Relaxed structures from a DFT study of these cases, among others:
- the reaction SnCl3* + F* + HCl(g) → SnCl4* + HF(g) at a top Sn atom (originally bonded to 6 F) on SnF4(001)
- a top Sn atom (originally bonded to 6 F) carrying 3 Cl (the surface has 3 F fewer) on SnF4(001)
- a top Sn atom (originally bonded to 6 F) carrying 4 Cl (the surface has 4 F fewer) on SnF4(001)
- the reaction SnCl4* → Sn vacancy + SnCl4(g) at a top Sn atom (originally bonded to 6 F) on SnF4(001)
- the reaction Sn* + 4 F* + 4 HCl(g) → Sn vacancy + SnCl4(g) + 4 HF(g) at a top Sn atom (originally bonded to 6 F) on SnF4(001)
- the reaction Sn* + 4 F* → Sn vacancy + SnF4(g) at a top Sn atom (originally bonded to 6 F) on SnF4(001)
- the etch reaction SnF4(s) + 4 HCl(g) → SnCl4(g) + 4 HF(g) of bulk SnF4 (I4/mmm)
- the reaction Sn* + 4 F* + 4 SiCl4(g) → Sn vacancy + SnCl4(g) + 4 SiFCl3(g) at a top Sn atom (originally bonded to 6 F) on SnF4(001)

They can include metastable forms and reference structures, such as a clean host or a free molecule. Learned potentials proposed many of the starting structures, and made any amorphous part.

A slab (Cl4F116Sn30), relaxed in r2SCAN+rVV10 with the first 40 atoms held:
150
Lattice="12.8433 0 0 0.0001 12.8432 0 0 0 30" pbc="T T F"
F 6.421 -0.001 6
F 2.568 1.284 6
F 11.558 2.568 6
F 7.705 3.852 6
F 3.853 5.136 6
F 0 6.421 6
F 8.99 7.705 6
F 5.137 8.99 6
F 1.284 10.274 6
F 10.274 11.558 6
Sn 6.421 -0.001 7.871
F 4.495 0.642 7.851
F 10.916 0.641 7.852
Sn 2.568 1.284 7.872
F 0.641 1.926 7.852
F 7.064 1.926 7.851
Sn 11.558 2.568 7.872
F 3.21 3.21 7.852
F 9.632 3.211 7.852
Sn 7.705 3.852 7.872
F 5.779 4.495 7.852
F 12.201 4.494 7.852
Sn 3.852 5.137 7.872
F 1.926 5.779 7.852
F 8.348 5.779 7.852
Sn -0.001 6.421 7.871
F 4.495 7.063 7.851
F 10.916 7.063 7.852
Sn 8.99 7.705 7.872
F 0.642 8.347 7.852
F 7.063 8.348 7.852
Sn 5.137 8.989 7.872
F 3.21 9.632 7.852
F 9.633 9.632 7.852
Sn 1.284 10.274 7.872
F 5.779 10.916 7.852
F 12.201 10.916 7.852
Sn 10.274 11.558 7.872
F 1.927 12.2 7.852
F 8.348 12.2 7.852
F 6.421 -0.001 9.761
F 2.57 1.278 9.761
F 5.144 2.56 9.836
F 11.552 2.561 9.761
F 7.703 3.845 9.762
F 1.278 3.853 9.807
F 3.85 5.137 9.762
F 10.274 5.14 9.81
F 0.004 6.425 9.761
F 6.401 6.39 9.803
F 2.585 7.713 9.804
F 8.985 7.717 9.761
F 5.139 8.99 9.76
F 11.589 8.996 9.787
F 1.294 10.278 9.763
F 7.691 10.305 9.792
F 10.272 11.561 9.761
F 12.825 12.84 9.81
F 8.978 1.263 9.854
F 3.877 11.548 9.853
F 7.026 8.338 11.633
F 9.665 9.66 11.632
Sn 0.002 0.004 11.7
F 4.532 0.624 11.749
F 10.902 0.603 11.745
Sn 8.991 1.286 11.743
F 0.619 1.937 11.694
Sn 5.127 2.566 11.726
F 3.194 3.185 11.688
F 9.624 3.219 11.685
Sn 1.28 3.855 11.697
F 5.784 4.486 11.717
F 12.196 4.497 11.698
Sn 10.273 5.139 11.701
F 1.922 5.781 11.684
F 8.355 5.8 11.691
Sn 6.423 6.408 11.693
F 4.501 7.076 11.744
F 10.905 7.069 11.68
Sn 2.57 7.702 11.693
F 0.654 8.366 11.682
Sn 11.57 8.985 11.677
F 3.278 9.607 11.735
Sn 7.722 10.243 11.678
F 12.185 10.926 11.741
Sn 3.85 11.551 11.743
F 1.925 12.209 11.678
F 7.047 1.888 11.76
F 5.799 10.926 11.776
F 8.332 12.192 11.772
F 7.831 10.034 13.541
F 0.014 0.027 13.585
F 9.002 1.401 13.624
F 5.122 2.56 13.612
F 1.259 3.881 13.584
F 3.831 5.045 13.61
F 10.263 5.146 13.59
F 6.449 6.479 13.579
F 12.789 6.461 13.645
F 2.531 7.7 13.577
F 11.53 8.991 13.562
F 1.396 10.26 13.644
F 3.763 11.624 13.622
F 2.522 1.359 13.703
F 11.522 2.579 13.696
F 7.689 3.945 13.69
F 9.027 7.737 13.751
F 9.944 11.76 14.037
F 5.225 9.383 14.061
Cl 6.672 12.403 14.282
F 4.414 7.095 15.254
F 12.177 10.855 15.265
Sn 3.824 5.178 15.498
F 1.874 5.741 15.491
Sn 12.824 6.472 15.536
Sn 1.263 10.315 15.53
Sn 2.481 1.352 15.594
F 0.64 2.176 15.598
F 6.86 2.158 15.648
Sn 11.513 2.64 15.585
F 9.554 3.154 15.594
Sn 7.692 3.983 15.581
F 12.058 4.592 15.562
F 5.793 4.695 15.596
F 8.452 5.848 15.604
F 10.95 7.239 15.636
Sn 8.994 7.808 15.636
F 0.682 8.368 15.557
F 1.818 12.269 15.572
F 4.351 0.636 15.696
F 11.232 0.632 15.722
F 3.28 3.227 15.653
F 7.028 8.312 15.76
F 3.157 9.626 15.789
F 9.492 9.775 15.787
Sn 5.073 8.91 15.884
Sn 10.393 11.616 15.867
Sn 6.273 0.322 16.388
Cl 8.642 12.794 17.165
Cl 5.639 10.884 17.261
F 3.806 5.304 17.367
F 0.05 6.434 17.408
F 1.096 10.383 17.395
F 2.388 1.324 17.469
F 11.479 2.699 17.459
F 7.737 3.999 17.459
F 9.026 7.733 17.51
F 4.865 8.139 17.591
F 11.06 11.259 17.593
Cl 5.743 1.267 18.397

A slab (Cl4F116Sn30), relaxed in r2SCAN+rVV10 with the first 40 atoms held:
150
Lattice="12.8433 0 0 0.0001 12.8432 0 0 0 30" pbc="T T F"
F 6.421 -0.001 6
F 2.568 1.284 6
F 11.558 2.568 6
F 7.705 3.852 6
F 3.853 5.136 6
F 0 6.421 6
F 8.99 7.705 6
F 5.137 8.99 6
F 1.284 10.274 6
F 10.274 11.558 6
Sn 6.421 -0.001 7.871
F 4.495 0.642 7.851
F 10.916 0.641 7.852
Sn 2.568 1.284 7.872
F 0.641 1.926 7.852
F 7.064 1.926 7.851
Sn 11.558 2.568 7.872
F 3.21 3.21 7.852
F 9.632 3.211 7.852
Sn 7.705 3.852 7.872
F 5.779 4.495 7.852
F 12.201 4.494 7.852
Sn 3.852 5.137 7.872
F 1.926 5.779 7.852
F 8.348 5.779 7.852
Sn -0.001 6.421 7.871
F 4.495 7.063 7.851
F 10.916 7.063 7.852
Sn 8.99 7.705 7.872
F 0.642 8.347 7.852
F 7.063 8.348 7.852
Sn 5.137 8.989 7.872
F 3.21 9.632 7.852
F 9.633 9.632 7.852
Sn 1.284 10.274 7.872
F 5.779 10.916 7.852
F 12.201 10.916 7.852
Sn 10.274 11.558 7.872
F 1.927 12.2 7.852
F 8.348 12.2 7.852
F 2.57 1.278 9.761
F 5.141 2.559 9.835
F 11.551 2.561 9.761
F 7.703 3.844 9.762
F 1.279 3.854 9.81
F 3.849 5.137 9.762
F 10.276 5.14 9.812
F 0.004 6.425 9.761
F 6.399 6.389 9.798
F 2.584 7.713 9.807
F 8.984 7.717 9.761
F 5.139 8.991 9.76
F 11.593 8.996 9.789
F 1.295 10.279 9.763
F 7.691 10.308 9.783
F 10.272 11.562 9.76
F 6.422 12.842 9.761
F 12.824 12.84 9.814
F 8.979 1.261 9.858
F 3.879 11.55 9.852
F 7.025 8.337 11.622
F 9.667 9.661 11.622
Sn 0.003 0.006 11.703
Sn 8.99 1.285 11.748
F 0.616 1.939 11.692
Sn 5.127 2.567 11.725
F 3.194 3.186 11.688
F 9.624 3.218 11.687
Sn 1.28 3.856 11.7
F 5.783 4.487 11.714
F 12.196 4.498 11.7
Sn 10.273 5.138 11.704
F 1.92 5.783 11.687
F 8.354 5.797 11.687
Sn 6.423 6.408 11.689
F 4.502 7.078 11.744
F 10.904 7.069 11.68
Sn 2.571 7.703 11.696
F 0.654 8.367 11.686
Sn 11.57 8.985 11.679
F 3.279 9.608 11.734
Sn 7.723 10.242 11.669
F 12.185 10.927 11.747
Sn 3.852 11.552 11.742
F 1.926 12.209 11.68
F 4.536 0.624 11.751
F 10.9 0.6 11.752
F 7.045 1.887 11.76
F 5.802 10.926 11.776
F 8.33 12.191 11.776
F 7.838 10.017 13.529
F 0.018 0.035 13.589
F 8.992 1.4 13.628
F 5.126 2.563 13.611
F 1.255 3.88 13.588
F 3.82 5.048 13.601
F 10.262 5.146 13.593
F 6.451 6.477 13.574
F 12.789 6.467 13.639
F 2.534 7.703 13.581
F 11.52 8.994 13.565
F 1.394 10.256 13.635
F 3.77 11.625 13.622
F 2.523 1.361 13.686
F 11.514 2.574 13.694
F 7.69 3.941 13.682
F 9.021 7.722 13.743
F 9.93 11.759 14.047
F 5.211 9.385 14.057
Cl 6.687 12.344 14.319
F 4.457 7.081 15.245
F 12.187 10.896 15.251
F 12.102 4.577 15.547
Sn 3.817 5.182 15.49
F 1.883 5.789 15.488
Sn 12.817 6.474 15.531
Sn 1.259 10.315 15.521
Sn 2.488 1.349 15.577
F 0.623 2.111 15.589
F 6.935 2.112 15.64
Sn 11.513 2.64 15.583
F 3.216 3.25 15.647
F 9.567 3.196 15.601
Sn 7.684 3.971 15.574
F 5.765 4.624 15.58
F 8.381 5.861 15.599
F 10.922 7.184 15.627
Sn 8.982 7.8 15.627
F 0.62 8.388 15.557
F 1.878 12.249 15.554
F 11.164 0.647 15.735
F 4.387 0.717 15.658
F 7.039 8.387 15.759
F 3.122 9.547 15.778
F 9.54 9.747 15.774
Sn 5.065 8.914 15.881
Sn 10.388 11.607 15.874
Sn 6.271 0.312 16.403
Cl 8.605 12.675 17.223
Cl 5.48 10.922 17.267
F 3.808 5.312 17.358
F 0.04 6.431 17.402
F 1.103 10.401 17.386
F 2.411 1.301 17.453
F 11.497 2.713 17.457
F 7.717 3.998 17.452
F 9.015 7.727 17.501
F 4.893 8.126 17.585
F 11.085 11.254 17.589
Cl 5.749 1.297 18.394

A slab (Cl4F116Sn30), relaxed in r2SCAN+rVV10 with the first 40 atoms held:
150
Lattice="12.8433 0 0 0.0001 12.8432 0 0 0 30" pbc="T T F"
F 6.421 -0.001 6
F 2.568 1.284 6
F 11.558 2.568 6
F 7.705 3.852 6
F 3.853 5.136 6
F 0 6.421 6
F 8.99 7.705 6
F 5.137 8.99 6
F 1.284 10.274 6
F 10.274 11.558 6
Sn 6.421 -0.001 7.871
F 4.495 0.642 7.851
F 10.916 0.641 7.852
Sn 2.568 1.284 7.872
F 0.641 1.926 7.852
F 7.064 1.926 7.851
Sn 11.558 2.568 7.872
F 3.21 3.21 7.852
F 9.632 3.211 7.852
Sn 7.705 3.852 7.872
F 5.779 4.495 7.852
F 12.201 4.494 7.852
Sn 3.852 5.137 7.872
F 1.926 5.779 7.852
F 8.348 5.779 7.852
Sn -0.001 6.421 7.871
F 4.495 7.063 7.851
F 10.916 7.063 7.852
Sn 8.99 7.705 7.872
F 0.642 8.347 7.852
F 7.063 8.348 7.852
Sn 5.137 8.989 7.872
F 3.21 9.632 7.852
F 9.633 9.632 7.852
Sn 1.284 10.274 7.872
F 5.779 10.916 7.852
F 12.201 10.916 7.852
Sn 10.274 11.558 7.872
F 1.927 12.2 7.852
F 8.348 12.2 7.852
F 0.001 0.001 9.812
F 2.576 1.276 9.762
F 8.98 1.268 9.81
F 5.143 2.579 9.827
F 11.555 2.566 9.761
F 7.706 3.845 9.761
F 1.281 3.851 9.823
F 3.849 5.142 9.762
F 10.275 5.142 9.822
F 0.004 6.421 9.761
F 6.406 6.396 9.817
F 2.581 7.724 9.837
F 8.98 7.71 9.761
F 5.139 8.997 9.761
F 11.587 8.979 9.799
F 1.295 10.276 9.762
F 7.688 10.299 9.756
F 3.866 11.54 9.842
F 10.265 11.56 9.762
F 6.421 12.839 9.76
F 7.016 8.349 11.644
F 9.646 9.629 11.617
Sn 7.717 10.255 11.641
Sn 0.001 0 11.702
F 4.554 0.631 11.708
F 10.911 0.632 11.692
Sn 8.992 1.284 11.699
F 0.65 1.923 11.709
F 7.054 1.897 11.733
Sn 5.133 2.575 11.717
F 3.208 3.207 11.7
F 9.62 3.214 11.69
Sn 1.283 3.854 11.713
F 5.784 4.494 11.725
F 12.2 4.498 11.709
Sn 10.274 5.136 11.713
F 1.93 5.781 11.709
F 8.347 5.779 11.708
Sn 6.422 6.415 11.708
F 4.502 7.089 11.746
F 10.902 7.067 11.707
Sn 2.569 7.707 11.727
F 0.649 8.357 11.711
Sn 11.566 8.987 11.69
F 12.205 10.915 11.702
Sn 3.857 11.563 11.731
F 1.925 12.193 11.709
F 8.28 12.211 11.744
F 3.264 9.623 11.776
F 5.801 10.933 11.778
F 7.794 10.098 13.51
F 8.975 1.314 13.585
F 5.161 2.546 13.603
F 11.544 2.552 13.64
F 1.279 3.86 13.6
F 10.267 5.128 13.6
F 6.409 6.465 13.595
F 2.568 7.706 13.613
F 11.519 8.997 13.576
F 10.194 11.596 13.618
F 3.863 11.665 13.61
F 12.839 12.841 13.588
F 2.65 1.318 13.664
F 7.699 3.867 13.719
F 3.842 5.078 13.67
F 12.827 6.452 13.666
F 8.896 7.662 13.731
F 1.292 10.223 13.709
F 5.215 9.505 14.232
Cl 7.635 12.07 15.333
F 4.505 7.089 15.424
F 0.673 1.885 15.488
Sn 11.592 2.546 15.53
F 12.215 4.479 15.543
F 9.653 9.612 15.537
F 12.094 11 15.489
Sn 10.113 11.597 15.512
F 1.996 12.155 15.491
F 4.616 0.654 15.634
F 10.807 0.664 15.569
Sn 2.652 1.25 15.552
F 9.655 3.232 15.594
Sn 7.712 3.867 15.609
F 5.776 4.53 15.627
Sn 3.841 5.163 15.558
F 1.909 5.825 15.56
Sn 12.798 6.427 15.557
F 10.853 7.017 15.568
Sn 8.929 7.73 15.618
F 0.491 8.387 15.636
Sn 1.166 10.307 15.594
F 6.978 1.985 15.697
F 3.192 3.218 15.656
F 8.271 5.815 15.655
F 7.017 8.448 15.868
F 3.031 9.462 15.853
Sn 5.02 8.978 16.029
Sn 6.265 0.557 17.04
F 2.388 1.114 17.403
F 11.628 2.528 17.402
F 3.825 5.249 17.429
F 12.81 6.381 17.429
Cl 5.174 11.133 17.4
F 10.208 11.514 17.382
F 7.771 3.87 17.486
F 9.06 7.74 17.487
F 1.058 10.436 17.46
F 4.904 8.263 17.762
Cl 5.034 2.083 18.24
Cl 8.03 0.393 18.507
